Relaxed structures: Fm-3m TaC(100) on Fm-3m TbTe(100)

2 cells of TaC(100) on 1 of TbTe(100), with [010] along [011]; the film is strained by −2.5% and −2.5% in the plane and +0.8% along its normal. The learned potential PET-MAD placed the film on the substrate, for up to three pairs of terminations. DFT then relaxed up to 6 Å on each side of the interface, with the rest of the substrate held and the rest of the film rigid, and the same atoms of each slab alone.

The interface (12 C, 12 Ta, 4 Tb and 4 Te atoms), relaxed in r2SCAN+rVV10:
32
Lattice="4.3454 0 0 0 4.3454 0 0 0 38.4" pbc="T T F"
Te 0.015 4.304 6.996
Tb 2.187 2.132 7.623
Tb 0.017 4.301 10.105
Te 2.191 2.13 10.561
Tb 2.189 2.131 13.525
Te 0.016 4.303 13.585
Te 2.187 2.129 16.53
Tb 0.015 4.302 17.088
C 0.013 4.301 19.54
C 2.186 2.129 19.842
Ta 0.013 2.129 19.912
Ta 2.186 4.301 19.912
C 0.013 2.129 22.005
C 2.185 4.301 22.005
Ta 2.185 2.129 22.096
Ta 0.013 4.301 22.103
Ta 0.013 2.129 24.254
C 0.013 4.301 24.328
Ta 2.185 4.301 24.254
C 2.186 2.129 24.365
C 0.013 2.129 26.57
Ta 2.186 2.129 26.57
Ta 0.013 4.301 26.57
C 2.186 4.301 26.57
Ta 0.011 2.13 28.756
C 2.181 2.129 28.837
C 0.009 4.302 28.837
Ta 2.183 4.302 28.756
Ta 2.187 2.132 30.91
Ta 0.015 4.305 30.91
C 0.014 2.131 31.159
C 2.187 4.304 31.159

The slab of Fm-3m TbTe(100) alone (4 Tb and 4 Te atoms), relaxed in r2SCAN+rVV10:
8
Lattice="4.3454 0 0 0 4.3454 0 0 0 23.04" pbc="T T F"
Te 0.015 4.304 6.553
Tb 2.187 2.132 7.181
Tb 0.017 4.301 9.662
Te 2.191 2.13 10.118
Te 0.018 4.315 12.797
Tb 2.191 2.143 13.401
Tb 0.018 4.32 15.797
Te 2.191 2.148 16.519

The strained slab of Fm-3m TaC(100) alone (12 C and 12 Ta atoms), relaxed in r2SCAN+rVV10:
24
Lattice="4.3454 0 0 0 4.3454 0 0 0 25.6" pbc="T T F"
C 2.184 2.128 7.069
C 0.012 4.301 7.069
Ta 0.012 2.127 7.283
Ta 2.185 4.3 7.283
C 0.013 2.128 9.37
C 2.186 4.3 9.37
Ta 2.185 2.127 9.454
Ta 0.013 4.301 9.454
Ta 0.014 2.126 11.609
Ta 2.181 4.301 11.608
C 2.187 2.128 11.695
C 0.009 4.298 11.695
C 0.011 2.127 13.921
Ta 2.184 2.127 13.921
Ta 0.011 4.3 13.921
C 2.184 4.3 13.921
Ta 0.009 2.128 16.107
Ta 2.182 4.301 16.107
C 2.179 2.128 16.189
C 0.007 4.301 16.189
Ta 2.185 2.131 18.262
Ta 0.013 4.304 18.262
C 0.012 2.13 18.511
C 2.185 4.303 18.511
